Relaxed point defects in YIn5 (Cmmm)

Each is one defect in a periodic cell, named by the atoms that it adds and removes. Nearby atoms may have rearranged, and its site needn't be the most stable one. Unless it was free, the lattice is the bulk crystal's, which may come from another functional.

One Y vacancy (In40Y7), relaxed in r2SCAN:
47
Lattice="0 0 -9.377 9.3244 0 4.6885 0 -13.8026 0" pbc="T T T"
In 0 -11.56 -7.111
In 2.336 -9.25 -7.057
In 2.336 -4.553 -7.057
In 0 -2.243 -7.111
In 2.266 0 -7.091
In 0 -6.901 -7.023
In 7.087 -11.608 -4.689
In 2.351 -11.425 -4.689
In 0 -9.304 -4.689
In 4.716 -9.252 -4.689
Y 2.327 -6.901 -4.689
Y 7.006 -6.901 -4.689
In 4.716 -4.551 -4.689
In 0 -4.498 -4.689
In 2.351 -2.378 -4.689
In 7.087 -2.194 -4.689
Y 0 0 -4.689
Y 4.637 0 -4.689
In 6.989 -9.25 -2.368
In 0 -6.901 -2.354
In 6.989 -4.553 -2.368
In 7.059 0 -2.402
In 0 -11.56 -2.266
In 4.662 -11.47 -2.344
In 2.336 -9.25 -2.32
In 4.662 -6.901 -2.344
In 2.336 -4.553 -2.32
In 4.662 -2.332 -2.344
In 0 -2.243 -2.266
In 2.266 0 -2.286
In 2.237 -11.608 0
In 6.974 -11.425 0
In 0 -9.276 0
In 4.608 -9.252 0
Y 2.319 -6.901 0
Y 6.998 -6.901 0
In 4.608 -4.551 0
In 0 -4.527 0
In 6.974 -2.378 0
In 2.237 -2.194 0
Y 4.688 0 0
In 4.662 -11.47 2.344
In 4.662 -6.901 2.344
In 4.662 -2.332 2.344
In 6.989 -9.25 2.368
In 6.989 -4.553 2.368
In 7.059 0 2.402

One In vacancy (In39Y8), relaxed in r2SCAN:
47
Lattice="0 0 -9.377 9.3244 0 4.6885 0 -13.8026 0" pbc="T T T"
In 0 -11.428 -7.123
In 2.255 -9.234 -7.109
In 0 -7.073 -7.128
In 2.333 -13.769 -7.028
In 2.294 -4.58 -6.991
In 0 -2.328 -6.964
Y 4.707 -13.77 -4.689
Y 0 -13.719 -4.689
In 2.323 -11.429 -4.689
In 7.104 -11.354 -4.689
In 0 -9.266 -4.689
In 4.641 -9.269 -4.689
Y 2.331 -6.96 -4.689
Y 6.976 -6.859 -4.689
In 0 -4.689 -4.689
In 4.633 -4.564 -4.689
In 6.983 -2.365 -4.689
In 2.314 -2.286 -4.689
In 7.069 -9.234 -2.421
In 2.294 -4.58 -2.386
In 0 -2.328 -2.414
In 2.333 -13.769 -2.349
In 6.992 -13.769 -2.34
In 4.662 -11.46 -2.344
In 0 -11.428 -2.254
In 2.255 -9.234 -2.268
In 4.662 -6.967 -2.344
In 7.03 -4.58 -2.302
In 4.662 -2.327 -2.344
In 0 -7.073 -2.249
Y 4.618 -13.77 0
In 2.22 -11.354 0
In 7.001 -11.429 0
In 4.683 -9.269 0
Y 6.993 -6.96 0
Y 2.349 -6.859 0
In 4.692 -4.564 0
In 0 -4.544 0
In 2.342 -2.365 0
In 7.01 -2.286 0
Y 0 -0.039 0
In 6.992 -13.769 2.34
In 4.662 -11.46 2.344
In 4.662 -6.967 2.344
In 7.03 -4.58 2.302
In 4.662 -2.327 2.344
In 7.069 -9.234 2.421
